Relaxed surfaces of Hf3HgC2 (P63/mmc)

Miller indices refer to the conventional cell with roughly a = 3.3 Å, c = 19.8 Å. A slab's termination, or an adsorbate's site, needn't be the most stable one. Unless it was free, the lattice is the bulk crystal's, which may come from another functional.

A (0001) slab (4 C, 6 Hf and 2 Hg atoms), relaxed in r2SCAN with the first 5 atoms held:
12
Lattice="3.3031 0 0 -1.6516 2.8606 0 0 0 32.4667" pbc="T T F"
Hf 0 1.907 12.608
Hg 0 0 15.025
Hf 0 1.907 17.442
C 1.652 0.954 18.608
Hf 0 0 19.996
Hf 1.652 0.954 7.524
C 0 1.907 8.664
Hf 0 0 10.066
C 1.652 0.954 11.452
C 0 1.907 21.386
Hf 1.652 0.954 22.542
Hg 0 0 24.876

A (10-12) slab (16 C, 24 Hf and 8 Hg atoms), relaxed in r2SCAN:
48
Lattice="3.3031 0 0 0 20.6904 0 0 0 28.3249" pbc="T T F"
Hf 1.652 6.643 7.737
Hg 1.652 3.84 8.538
C 0 7.572 8.71
Hf 0 1.441 9.123
C 1.652 0.091 9.598
Hf 1.652 8.537 10.137
Hf 0 19.2 10.22
Hf 0 5.868 10.311
C 1.652 17.623 10.564
Hf 0 16.254 11.114
C 0 9.682 11.238
Hg 1.652 13.653 11.353
Hg 0 3.181 11.548
C 1.652 6.793 11.534
Hf 1.652 0.673 11.805
C 0 19.934 12.323
Hf 1.652 10.624 12.381
Hf 0 7.893 12.796
Hf 1.652 18.355 12.845
Hf 1.652 5.197 13.121
C 0 16.733 13.273
Hf 1.652 15.344 13.84
C 1.652 9.057 14.016
Hg 0 12.748 13.995
Hg 1.652 2.405 14.33
C 0 6.097 14.309
Hf 0 20.5 14.485
C 1.652 19.111 15.052
Hf 0 9.956 15.204
Hf 1.652 7.26 15.529
Hf 0 17.489 15.48
Hf 0 4.529 15.944
C 1.652 15.91 16.002
Hf 0 14.48 16.52
C 0 8.361 16.791
Hg 1.652 11.973 16.777
Hg 0 1.5 16.972
C 1.652 5.472 17.087
Hf 1.652 19.59 17.211
C 0 18.221 17.761
Hf 1.652 9.286 18.014
Hf 1.652 16.644 18.105
Hf 0 6.616 18.188
C 0 15.062 18.727
Hf 1.652 13.712 19.202
C 1.652 7.581 19.615
Hg 0 11.313 19.787
Hf 0 8.51 20.587

A (10-10) slab (16 C, 24 Hf and 8 Hg atoms), relaxed in r2SCAN with the first 24 atoms held:
48
Lattice="3.3031 0 0 0 19.8837 0 0 0 29.3029" pbc="T T F"
C 1.652 1.388 12.268
C 1.652 8.554 12.268
Hf 1.652 12.496 12.268
Hf 1.652 17.33 12.268
Hf 0 0 13.221
Hg 0 4.971 13.221
Hf 0 9.942 13.221
Hg 0 14.913 13.221
Hf 1.652 2.554 14.175
Hf 1.652 7.388 14.175
C 1.652 11.33 14.175
C 1.652 18.496 14.175
C 0 1.388 15.128
C 0 8.554 15.128
Hf 0 12.496 15.128
Hf 0 17.33 15.128
Hf 1.652 0 16.082
Hg 1.652 4.971 16.082
Hf 1.652 9.942 16.082
Hg 1.652 14.913 16.082
Hf 0 2.554 17.035
Hf 0 7.388 17.035
C 0 11.33 17.035
C 0 18.496 17.035
Hg 0 4.971 7.478
Hf 1.652 2.56 8.602
Hf 1.652 7.382 8.602
C 0 1.384 9.399
C 0 8.558 9.399
Hg 1.652 4.971 10.361
Hf 1.652 0.037 10.491
Hf 1.652 9.904 10.491
Hf 0 2.589 11.345
Hf 0 7.353 11.345
C 0 11.323 11.307
C 0 18.503 11.307
C 1.652 1.381 17.996
C 1.652 8.561 17.996
Hf 1.652 12.531 17.957
Hf 1.652 17.295 17.957
Hf 0 9.979 18.812
Hf 0 19.846 18.812
Hg 0 14.913 18.942
C 1.652 11.325 19.904
C 1.652 18.5 19.904
Hf 0 12.502 20.7
Hf 0 17.324 20.7
Hg 1.652 14.913 21.825

A (0001) slab (8 C, 12 Hf and 4 Hg atoms), relaxed in r2SCAN:
24
Lattice="3.3031 0 0 0 5.7212 0 0 0 34.8837" pbc="T T F"
Hg 0 5.577 7.732
Hf 0 1.944 9.914
Hf 1.652 4.755 9.961
C 1.652 0.975 11.048
C 0 3.82 11.097
Hf 0 0.015 12.473
Hf 1.652 2.872 12.474
C 0 1.918 13.854
C 1.652 4.783 13.854
Hf 1.652 0.965 15.014
Hf 0 3.828 15.012
Hg 0 0.014 17.445
Hg 1.652 2.874 17.439
Hf 1.652 0.967 19.872
Hf 0 3.826 19.87
C 0 1.923 21.03
C 1.652 4.778 21.029
Hf 0 0.011 22.409
Hf 1.652 2.876 22.411
C 1.652 0.96 23.787
C 0 3.836 23.836
Hf 0 1.895 24.923
Hf 1.652 4.805 24.97
Hg 1.652 2.716 27.152

A (20-23) slab (32 C, 48 Hf and 16 Hg atoms), relaxed in r2SCAN with the first 52 atoms held:
96
Lattice="3.3031 0 0 1.6516 40.6829 0 0 0 29.6363" pbc="T T F"
Hf 3.303 6.417 11.738
Hf 3.303 16.538 11.971
Hf 1.652 39.476 12.044
Hf 1.652 21.732 12.117
Hf 1.652 31.852 12.35
Hg 1.652 13.974 12.393
C 3.303 10.27 12.57
Hf 3.303 29.154 12.743
C 3.303 37.918 12.683
C 3.303 20.391 12.803
C 1.652 7.356 12.916
Hg 3.303 3.652 13.092
Hf 1.652 26.457 13.136
Hf 1.652 18.833 13.442
Hf 1.652 36.577 13.369
Hf 1.652 1.088 13.515
Hf 1.652 11.209 13.748
Hg 3.303 34.014 13.791
C 1.652 30.31 13.968
Hf 3.303 8.511 14.141
C 3.303 17.275 14.081
C 1.652 40.43 14.201
C 3.303 27.396 14.314
Hf 1.652 5.814 14.534
Hg 1.652 23.692 14.491
Hf 1.652 15.934 14.767
Hf 3.303 38.873 14.84
Hf 3.303 21.128 14.913
Hf 3.303 31.249 15.146
Hg 3.303 13.37 15.19
C 1.652 9.667 15.366
Hf 1.652 28.551 15.539
C 1.652 37.315 15.479
C 1.652 19.787 15.599
C 3.303 6.753 15.712
Hg 1.652 3.049 15.889
Hf 3.303 25.853 15.932
Hf 3.303 18.229 16.238
Hf 3.303 35.974 16.165
Hf 3.303 0.485 16.311
Hf 3.303 10.605 16.544
Hg 1.652 33.41 16.588
C 3.303 29.706 16.764
Hf 1.652 7.908 16.937
C 1.652 16.672 16.877
C 3.303 39.827 16.997
C 1.652 26.792 17.111
Hf 3.303 5.21 17.331
Hg 3.303 23.089 17.287
Hf 3.303 15.331 17.564
Hf 1.652 38.269 17.636
Hf 1.652 20.525 17.709
Hg 3.303 4.91 7.469
Hf 1.652 27.63 7.815
Hf 1.652 2.318 8.083
C 3.303 0.998 8.601
C 3.303 28.654 8.698
Hg 1.652 24.771 8.771
Hf 1.652 7.018 9.08
Hf 3.303 22.305 9.433
Hf 3.303 40.139 9.371
C 1.652 38.578 9.858
C 1.652 20.972 9.98
C 3.303 8 10.1
Hf 1.652 29.701 10.09
Hg 1.652 4.278 10.305
Hf 3.303 27.009 10.358
Hf 3.303 37.266 10.535
Hf 3.303 1.73 10.776
Hf 3.303 19.428 10.77
Hg 1.652 34.73 11.023
C 3.303 30.883 11.18
C 1.652 17.873 11.276
C 1.652 0.344 11.407
Hf 1.652 9.076 11.469
C 1.652 28.005 11.537
Hg 3.303 24.295 11.706
Hf 1.652 30.688 17.937
Hg 1.652 12.766 17.976
C 3.303 9.051 18.145
Hf 3.303 27.99 18.196
C 3.303 36.731 18.341
C 3.303 19.189 18.404
C 1.652 6.141 18.507
Hf 1.652 17.634 18.91
Hf 1.652 35.364 18.855
Hf 1.652 10.049 19.322
Hg 3.303 32.913 19.538
Hf 3.303 7.356 19.593
C 1.652 29.036 19.589
C 3.303 16.089 19.7
Hf 1.652 14.757 20.248
Hf 3.303 30.052 20.48
Hg 3.303 12.288 20.911
C 1.652 8.396 20.978
Hf 3.303 9.424 21.864

A (10-11) slab (16 C, 24 Hf and 8 Hg atoms), relaxed in r2SCAN with the first 25 atoms held:
48
Lattice="3.3031 0 0 1.6516 20.0884 0 0 0 29.2848" pbc="T T F"
Hg 1.652 14.353 11.747
C 3.303 10.671 12.181
Hf 1.652 19.274 12.455
C 1.652 7.788 12.729
Hg 3.303 4.106 13.163
C 3.303 17.764 13.201
Hf 1.652 11.69 13.291
Hf 1.652 1.577 13.762
Hf 3.303 9.026 13.871
Hf 1.652 16.474 13.979
C 3.303 0.287 14.54
Hf 1.652 6.362 14.451
Hg 3.303 13.946 14.579
C 1.652 10.264 15.012
Hf 3.303 18.866 15.286
C 3.303 7.381 15.561
Hg 1.652 3.698 15.994
C 1.652 17.357 16.033
Hf 3.303 11.282 16.122
Hf 3.303 1.17 16.594
Hf 1.652 8.619 16.702
Hf 3.303 16.067 16.81
Hf 3.303 5.955 17.282
Hg 1.652 13.539 17.41
C 3.303 19.968 17.372
Hg 3.303 4.948 7.466
Hf 1.652 2.406 8.255
C 3.303 1.125 8.867
Hf 1.652 7.162 8.938
Hf 3.303 19.732 9.745
C 3.303 8.212 9.887
Hg 1.652 4.52 10.337
C 1.652 18.207 10.346
Hf 3.303 2.017 10.979
Hf 3.303 16.944 11.115
Hf 1.652 9.391 11.168
Hf 3.303 6.741 11.641
C 1.652 0.682 11.711
C 3.303 9.842 17.828
Hf 1.652 18.456 17.992
C 1.652 6.966 18.392
Hf 1.652 10.92 18.932
C 3.303 16.972 18.889
Hf 3.303 8.253 19.39
Hf 1.652 15.681 19.531
Hg 3.303 13.265 20.366
C 1.652 9.387 20.7
Hf 3.303 10.473 21.512

A (10-13) slab (16 C, 24 Hf and 8 Hg atoms), relaxed in r2SCAN with the first 21 atoms held:
48
Lattice="3.3031 0 0 1.6516 21.6566 0 0 0 28.4051" pbc="T T F"
C 1.652 16.604 11.902
Hg 1.652 12.558 12.233
Hf 3.303 15.155 12.315
Hf 1.652 4.138 12.753
Hf 3.303 6.861 12.889
Hf 1.652 9.584 13.026
Hg 1.652 1.163 13.546
Hf 1.652 20.223 13.464
C 3.303 18.774 13.877
C 3.303 4.831 14.09
Hf 1.652 17.122 14.203
C 1.652 7.757 14.315
C 3.303 15.47 14.528
Hg 3.303 11.425 14.859
Hf 1.652 14.022 14.941
Hf 3.303 3.005 15.379
Hf 1.652 5.727 15.516
Hf 3.303 8.45 15.652
Hf 3.303 19.089 16.09
Hg 3.303 0.03 16.172
C 1.652 17.641 16.503
Hf 1.652 6.341 7.751
Hg 1.652 3.359 8.138
Hf 3.303 0.818 8.36
C 3.303 21.06 8.642
C 3.303 7.163 8.826
Hf 1.652 19.422 9.102
C 3.303 17.774 9.295
Hf 1.652 16.378 9.725
Hf 3.303 5.228 10.133
Hf 1.652 7.918 10.396
Hg 3.303 2.314 10.943
Hf 3.303 21.39 10.904
C 1.652 19.898 11.269
C 1.652 5.97 11.48
Hf 3.303 18.271 11.628
C 3.303 8.863 11.692
C 1.652 3.726 16.708
Hf 3.303 16.019 16.699
C 3.303 6.6 16.907
C 1.652 14.368 17.178
Hf 3.303 12.96 17.456
Hg 1.652 10.392 17.555
Hf 3.303 4.657 18.007
Hf 1.652 7.351 18.242
C 1.652 5.395 19.569
Hg 3.303 9.14 19.951
Hf 3.303 6.219 20.639

A (1 0 -1 16) slab (36 C, 54 Hf and 18 Hg atoms), relaxed in r2SCAN with the first 65 atoms held:
108
Lattice="3.3031 0 0 0 49.9017 0 0 0 29.8176" pbc="T T F"
C 0 32.963 11.812
Hf 0 3.961 12.059
Hf 0 28.912 12.059
Hg 0 41.388 12.059
C 0 24.861 12.306
Hf 1.652 46.724 12.376
Hf 1.652 34.303 12.502
C 0 6.263 12.572
C 1.652 48.937 12.686
Hf 0 20.898 12.756
Hf 0 8.477 12.882
C 1.652 30.34 12.952
Hf 1.652 1.338 13.199
Hg 1.652 13.813 13.199
Hf 1.652 26.289 13.199
Hg 1.652 38.764 13.199
C 1.652 22.237 13.446
Hf 0 44.1 13.516
Hf 0 31.679 13.642
C 1.652 3.64 13.712
C 0 46.314 13.826
Hf 1.652 18.274 13.896
Hf 1.652 5.854 14.022
C 0 27.716 14.092
Hg 0 11.189 14.339
Hf 0 23.665 14.339
Hg 0 36.14 14.339
Hf 0 48.616 14.339
C 0 19.614 14.586
Hf 1.652 41.476 14.656
Hf 1.652 29.055 14.782
C 0 1.016 14.852
Hf 0 15.651 15.036
C 1.652 43.69 14.966
Hf 0 3.23 15.162
C 1.652 25.092 15.232
Hg 1.652 8.566 15.479
Hf 1.652 21.041 15.479
Hg 1.652 33.517 15.479
Hf 1.652 45.992 15.479
C 1.652 16.99 15.726
Hf 0 38.853 15.796
Hf 0 26.432 15.921
C 1.652 48.294 15.992
C 0 41.066 16.106
Hf 1.652 13.027 16.176
Hf 1.652 0.606 16.301
C 0 22.469 16.372
Hg 0 5.942 16.619
Hf 0 18.418 16.619
Hg 0 30.893 16.619
Hf 0 43.368 16.619
C 0 14.366 16.866
Hf 1.652 36.229 16.936
Hf 1.652 23.808 17.061
C 0 45.67 17.131
C 1.652 38.443 17.245
Hf 0 10.403 17.316
Hf 0 47.884 17.441
C 1.652 19.845 17.511
Hg 1.652 3.318 17.758
Hf 1.652 15.794 17.758
Hf 1.652 40.745 17.758
C 1.652 11.743 18.005
Hf 0 33.605 18.076
Hg 0 1.955 7.69
Hf 0 31.437 8.281
Hg 1.652 49.255 8.736
C 1.652 32.744 8.907
Hf 0 4.634 9.031
Hf 1.652 28.8 9.357
Hg 0 46.668 9.844
Hf 0 34.082 9.881
C 0 30.112 10.036
Hf 1.652 2.052 10.13
C 1.652 4.264 10.383
Hf 0 26.143 10.498
C 1.652 35.615 10.655
Hf 1.652 6.595 10.988
Hf 1.652 31.534 10.963
Hg 1.652 44.075 10.97
C 1.652 27.48 11.139
Hf 0 49.351 11.254
Hf 0 36.839 11.407
C 0 1.643 11.56
C 1.652 8.579 11.65
Hf 1.652 23.53 11.647
Hf 0 21.174 18.173
C 1.652 43.051 18.269
C 0 35.862 18.393
Hf 1.652 45.256 18.559
C 0 17.216 18.662
Hg 0 0.677 18.826
Hf 0 13.235 18.787
Hf 0 38.142 18.879
Hf 1.652 18.541 19.319
C 1.652 33.524 19.315
C 0 40.451 19.414
Hf 0 42.639 19.696
C 1.652 14.578 19.789
Hf 1.652 35.525 19.952
Hg 1.652 47.93 19.975
Hf 0 15.875 20.412
C 1.652 37.818 20.544
Hf 1.652 40.035 20.866
Hg 0 45.411 21.088
Hf 0 37.572 21.902
Hg 1.652 42.885 22.112

A (1 0 -1 15) slab (36 C, 54 Hf and 18 Hg atoms), relaxed in r2SCAN with the first 63 atoms held:
108
Lattice="3.3031 0 0 1.6516 47.2918 0 0 0 30.046" pbc="T T F"
C 3.303 25.08 11.753
Hf 3.303 4.18 12.01
Hf 3.303 21.129 12.299
C 1.652 30.572 12.267
Hg 1.652 39 12.311
C 3.303 6.494 12.467
Hf 3.303 44.342 12.499
Hf 1.652 26.528 12.612
Hf 3.303 8.714 12.724
C 3.303 46.563 12.756
Hg 1.652 14.056 12.912
Hf 3.303 31.928 12.924
C 1.652 22.484 12.956
Hf 1.652 1.585 13.213
Hf 1.652 18.533 13.502
C 3.303 27.977 13.47
Hg 3.303 36.405 13.514
C 1.652 3.898 13.67
Hf 1.652 41.747 13.702
Hf 3.303 23.933 13.814
Hf 1.652 6.119 13.926
C 1.652 43.967 13.958
Hg 3.303 11.461 14.115
Hf 1.652 29.332 14.127
C 3.303 19.889 14.159
Hf 1.652 46.281 14.416
Hf 3.303 15.938 14.704
C 1.652 25.381 14.672
Hg 1.652 33.809 14.716
C 3.303 1.303 14.873
Hf 3.303 39.151 14.905
Hf 1.652 21.337 15.017
Hf 3.303 3.524 15.129
C 3.303 41.372 15.161
Hg 1.652 8.865 15.318
Hf 3.303 26.737 15.33
C 1.652 17.293 15.362
Hf 3.303 43.685 15.618
Hf 1.652 13.342 15.907
C 3.303 22.786 15.875
Hg 3.303 31.214 15.919
Hf 1.652 36.556 16.108
C 3.303 45.999 16.076
Hf 3.303 18.742 16.22
Hf 1.652 0.928 16.332
C 1.652 38.776 16.364
Hg 3.303 6.27 16.52
Hf 1.652 24.141 16.532
C 3.303 14.698 16.564
Hf 1.652 41.09 16.821
Hf 3.303 10.747 17.11
C 1.652 20.19 17.078
Hg 1.652 28.618 17.122
Hf 3.303 33.96 17.31
C 1.652 43.404 17.278
Hf 1.652 16.146 17.422
Hf 1.652 45.624 17.535
C 3.303 36.181 17.567
Hg 1.652 3.675 17.723
Hf 3.303 21.546 17.735
C 1.652 12.102 17.767
Hf 3.303 38.495 18.024
C 3.303 17.595 18.281
Hg 3.303 1.899 7.714
Hf 1.652 7.195 7.773
Hg 3.303 46.712 8.789
Hf 3.303 4.797 8.882
C 3.303 7.021 9.147
Hg 3.303 21.843 9.468
Hf 3.303 9.315 9.67
Hf 3.303 26.373 9.959
Hg 1.652 44.23 9.968
Hf 1.652 2.236 10.122
C 3.303 11.367 10.106
C 1.652 4.424 10.351
C 1.652 27.694 10.549
Hg 1.652 19.246 10.58
Hf 1.652 6.75 10.824
Hf 1.652 23.771 11.112
C 1.652 9.072 11.237
Hg 3.303 41.61 11.179
Hf 1.652 11.416 11.321
Hf 1.652 46.938 11.315
Hf 3.303 29.06 11.52
C 3.303 1.859 11.56
Hg 3.303 16.701 11.755
Hf 1.652 8.166 18.249
C 3.303 40.851 18.491
Hf 3.303 13.54 18.616
C 1.652 33.902 18.55
Hf 3.303 43.036 18.707
Hg 3.303 1.144 18.785
Hf 1.652 18.945 18.913
C 3.303 9.506 18.958
Hf 1.652 35.907 19.146
Hf 3.303 5.649 19.439
C 1.652 15.001 19.513
C 1.652 38.221 19.672
Hf 1.652 10.953 19.781
Hf 1.652 40.436 19.935
Hf 3.303 16.354 20.12
C 1.652 6.891 20.155
C 3.303 12.393 20.674
Hf 3.303 8.426 20.896
Hf 3.303 38.017 21.044
Hf 1.652 13.719 21.323
C 1.652 9.784 21.85
Hf 3.303 11.102 22.458

A (20-21) slab (32 C, 48 Hf and 16 Hg atoms), relaxed in r2SCAN with the first 57 atoms held:
96
Lattice="3.3031 0 0 1.6516 39.8702 0 0 0 30.2814" pbc="T T F"
C 3.303 11.027 11.76
Hg 1.652 24.585 11.78
C 1.652 1.042 11.998
Hf 1.652 29.543 12.136
C 3.303 18.175 12.275
C 1.652 8.19 12.512
Hg 1.652 34.502 12.493
Hf 3.303 22.106 12.557
Hf 1.652 12.121 12.795
Hf 1.652 39.46 12.85
Hf 3.303 26.928 12.904
Hf 1.652 16.943 13.142
Hg 3.303 4.548 13.206
C 3.303 30.859 13.187
C 1.652 20.875 13.425
Hf 3.303 9.506 13.563
C 3.303 38.007 13.701
Hg 3.303 14.464 13.92
C 1.652 28.023 13.939
Hf 1.652 2.068 13.984
Hf 1.652 31.954 14.222
Hf 1.652 6.89 14.331
Hf 3.303 19.422 14.276
C 1.652 10.821 14.614
Hg 3.303 24.38 14.633
Hf 1.652 36.776 14.569
C 3.303 0.837 14.851
Hf 3.303 29.338 14.99
C 1.652 17.969 15.128
Hg 3.303 34.296 15.346
C 3.303 7.985 15.366
Hf 1.652 21.901 15.411
Hf 3.303 11.916 15.648
Hf 3.303 39.254 15.703
Hf 1.652 26.723 15.757
Hf 3.303 16.738 15.995
C 1.652 30.654 16.04
Hg 1.652 4.342 16.06
C 3.303 20.669 16.278
Hf 1.652 9.301 16.416
C 1.652 37.802 16.554
Hf 3.303 1.863 16.837
Hg 1.652 14.259 16.773
C 3.303 27.817 16.792
Hf 1.652 19.217 17.13
Hf 3.303 31.749 17.075
Hf 3.303 6.685 17.184
Hf 3.303 36.57 17.422
C 3.303 10.616 17.467
Hg 1.652 24.175 17.486
C 1.652 0.632 17.705
Hf 1.652 29.133 17.843
C 3.303 17.764 17.981
C 1.652 7.78 18.219
Hg 1.652 34.091 18.2
Hf 3.303 21.696 18.264
Hf 1.652 11.711 18.502
Hg 3.303 4.985 7.459
Hf 1.652 2.505 8.428
Hf 1.652 7.294 8.773
Hg 3.303 24.769 8.9
C 3.303 1.272 9.13
C 3.303 8.409 9.651
Hf 1.652 22.283 9.836
Hf 3.303 39.728 10.114
Hf 1.652 27.099 10.176
Hg 1.652 4.762 10.354
C 3.303 21.049 10.542
Hf 1.652 9.669 10.841
C 1.652 38.249 10.821
C 3.303 28.265 11.017
Hf 3.303 2.315 11.173
Hf 3.303 7.062 11.505
Hf 1.652 19.638 11.553
Hf 3.303 37.042 11.677
Hf 1.652 39.038 18.43
Hf 3.303 26.545 18.615
Hf 1.652 16.496 18.814
C 3.303 30.439 18.878
Hf 3.303 9.125 19.143
C 1.652 20.457 19.138
C 3.303 37.623 19.43
Hg 3.303 14.038 19.625
C 1.652 27.621 19.651
Hf 3.303 18.982 19.849
Hf 1.652 31.593 19.899
Hf 1.652 36.382 20.163
C 1.652 10.375 20.346
Hf 3.303 28.974 20.555
C 1.652 17.56 20.844
Hf 3.303 11.496 21.22
Hg 3.303 34.033 21.162
Hf 3.303 16.326 21.547
C 1.652 30.198 21.779
Hg 1.652 13.832 22.498
Hf 3.303 31.341 22.509

A (1 0 -1 13) slab (32 C, 48 Hf and 16 Hg atoms), relaxed in r2SCAN with the first 60 atoms held:
96
Lattice="3.3031 0 0 1.6516 42.1696 0 0 0 30.7445" pbc="T T F"
C 1.652 17.971 11.9
Hf 1.652 41.812 12
C 3.303 23.484 12.1
C 3.303 1.979 12.325
Hf 1.652 14.057 12.67
Hf 3.303 19.466 12.675
Hf 1.652 24.875 12.679
Hf 3.303 34.722 12.895
Hg 1.652 29.378 13.012
C 3.303 36.953 13.024
C 3.303 15.448 13.249
Hf 3.303 39.289 13.349
C 1.652 20.961 13.449
Hg 3.303 7.032 13.686
C 3.303 41.626 13.674
Hf 1.652 1.688 13.803
Hf 3.303 11.535 14.019
Hf 1.652 16.943 14.023
Hf 3.303 22.352 14.028
Hf 1.652 32.199 14.244
Hg 3.303 26.855 14.361
C 1.652 34.431 14.373
C 1.652 12.926 14.598
Hf 1.652 36.767 14.698
C 3.303 18.439 14.798
Hg 1.652 4.509 15.035
C 1.652 39.103 15.022
Hf 1.652 41.335 15.152
Hf 1.652 9.012 15.368
Hf 3.303 14.421 15.372
Hf 1.652 19.829 15.376
Hf 3.303 29.677 15.593
Hg 1.652 24.333 15.709
C 3.303 31.908 15.722
C 3.303 10.403 15.947
Hf 3.303 34.244 16.047
C 1.652 15.916 16.146
Hg 3.303 1.986 16.384
C 3.303 36.58 16.371
Hf 3.303 38.812 16.5
Hf 3.303 6.49 16.717
Hf 1.652 11.898 16.721
Hf 3.303 17.307 16.725
Hf 1.652 27.154 16.942
Hg 3.303 21.81 17.058
C 1.652 29.386 17.071
C 1.652 7.88 17.296
Hf 1.652 31.722 17.395
C 3.303 13.393 17.495
C 1.652 34.058 17.72
Hg 3.303 41.633 17.733
Hf 1.652 36.289 17.849
Hf 1.652 3.967 18.066
Hf 3.303 9.376 18.07
Hf 1.652 14.784 18.074
Hg 1.652 19.287 18.407
C 3.303 26.863 18.42
C 3.303 5.358 18.645
Hf 3.303 29.199 18.744
C 1.652 10.871 18.844
Hf 1.652 2.418 7.723
Hf 3.303 21.674 8.705
Hf 3.303 0.09 8.847
C 3.303 2.417 9.078
C 1.652 23.027 9.22
Hf 1.652 19.127 9.998
Hf 3.303 24.436 10.085
Hf 3.303 39.779 10.21
C 3.303 41.98 10.371
C 3.303 20.494 10.557
Hf 1.652 2.019 10.73
C 1.652 26.018 10.737
Hf 3.303 16.586 11.349
Hf 1.652 21.989 11.368
Hf 3.303 27.298 11.4
Hf 1.652 37.245 11.574
C 1.652 39.466 11.67
C 3.303 31.532 19.065
Hg 1.652 39.017 19.053
Hf 3.303 33.755 19.185
Hf 1.652 6.905 19.304
Hf 3.303 12.242 19.391
Hg 3.303 16.701 19.71
Hf 1.652 26.799 20.006
C 3.303 8.295 20.194
C 1.652 28.999 20.389
Hg 3.303 36.529 20.384
Hf 1.652 31.212 20.534
Hf 1.652 9.633 20.727
Hg 1.652 14.19 21.02
C 3.303 26.389 21.666
Hg 1.652 34.13 21.672
Hf 3.303 28.713 21.908
Hg 3.303 11.58 22.328
Hg 3.303 31.656 22.926
Hf 1.652 26.371 23.018

A (1 0 -1 14) slab (36 C, 54 Hf and 18 Hg atoms), relaxed in r2SCAN with the first 64 atoms held:
108
Lattice="3.3031 0 0 0 44.7125 0 0 0 30.2652" pbc="T T F"
Hf 0 21.371 11.785
Hf 0 4.421 11.952
Hf 1.652 26.777 11.952
Hf 0 32.183 12.12
C 0 6.746 12.347
C 1.652 22.744 12.406
Hf 0 8.973 12.544
Hg 1.652 14.318 12.588
Hg 0 36.674 12.588
Hf 1.652 42.02 12.633
C 0 28.249 12.771
C 1.652 44.246 12.83
Hf 1.652 18.809 13.057
Hf 1.652 1.859 13.224
Hf 0 24.215 13.224
Hf 1.652 29.621 13.392
C 1.652 4.184 13.619
C 0 20.182 13.678
Hf 1.652 6.411 13.816
Hg 0 11.756 13.861
Hg 1.652 34.112 13.861
Hf 0 39.457 13.905
C 1.652 25.686 14.043
C 0 41.684 14.102
Hf 0 16.247 14.329
Hf 1.652 21.653 14.497
Hf 0 44.009 14.497
Hf 0 27.059 14.664
C 0 1.622 14.891
C 1.652 17.62 14.95
Hf 0 3.849 15.088
Hg 1.652 9.194 15.133
Hg 0 31.55 15.133
Hf 1.652 36.895 15.177
C 0 23.124 15.315
C 1.652 39.122 15.374
Hf 1.652 13.685 15.601
Hf 0 19.091 15.769
Hf 1.652 41.447 15.769
Hf 1.652 24.497 15.936
C 0 15.058 16.222
C 1.652 43.772 16.164
Hf 1.652 1.287 16.36
Hg 0 6.632 16.405
Hg 1.652 28.988 16.405
Hf 0 34.333 16.449
C 1.652 20.562 16.588
C 0 36.56 16.646
Hf 0 11.123 16.873
Hf 1.652 16.529 17.041
Hf 0 38.885 17.041
Hf 0 21.935 17.208
C 0 41.21 17.436
C 1.652 12.495 17.494
Hf 0 43.437 17.632
Hg 1.652 4.07 17.677
Hg 0 26.426 17.677
Hf 1.652 31.771 17.722
C 0 18 17.86
C 1.652 33.998 17.918
Hf 1.652 8.561 18.146
Hf 0 13.967 18.313
Hf 1.652 36.323 18.313
Hf 1.652 19.373 18.48
Hf 1.652 7.332 7.635
Hg 0 2.024 7.723
Hf 0 4.956 8.81
Hg 1.652 44.277 8.866
C 0 7.184 9.013
Hf 0 26.562 9.306
Hf 0 9.494 9.472
C 0 11.556 9.868
C 1.652 27.903 9.867
Hf 1.652 2.429 10.118
Hg 0 41.849 10.093
C 1.652 4.623 10.287
Hf 1.652 23.957 10.53
Hf 1.652 6.959 10.697
Hf 0 29.289 10.787
C 1.652 9.288 11.05
Hf 1.652 11.618 11.087
C 0 25.312 11.124
Hg 1.652 39.304 11.359
Hf 0 44.586 11.38
C 1.652 30.87 11.488
C 0 2.091 11.564
C 1.652 38.664 18.69
C 0 9.938 18.774
Hg 0 1.546 18.872
Hf 1.652 40.875 18.888
C 0 31.735 18.96
C 1.652 15.446 19.158
Hf 0 6.087 19.371
Hf 1.652 11.409 19.55
Hf 0 33.755 19.518
Hf 0 16.815 19.733
C 0 36.108 20.003
C 1.652 7.344 20.068
Hf 0 38.327 20.145
Hg 1.652 43.59 20.172
C 0 12.875 20.398
Hf 0 8.915 20.756
Hf 1.652 14.222 21.01
Hf 1.652 35.812 21.375
Hg 0 41.084 21.406
C 1.652 10.306 21.661
Hf 0 11.641 22.221
Hg 1.652 38.552 22.574
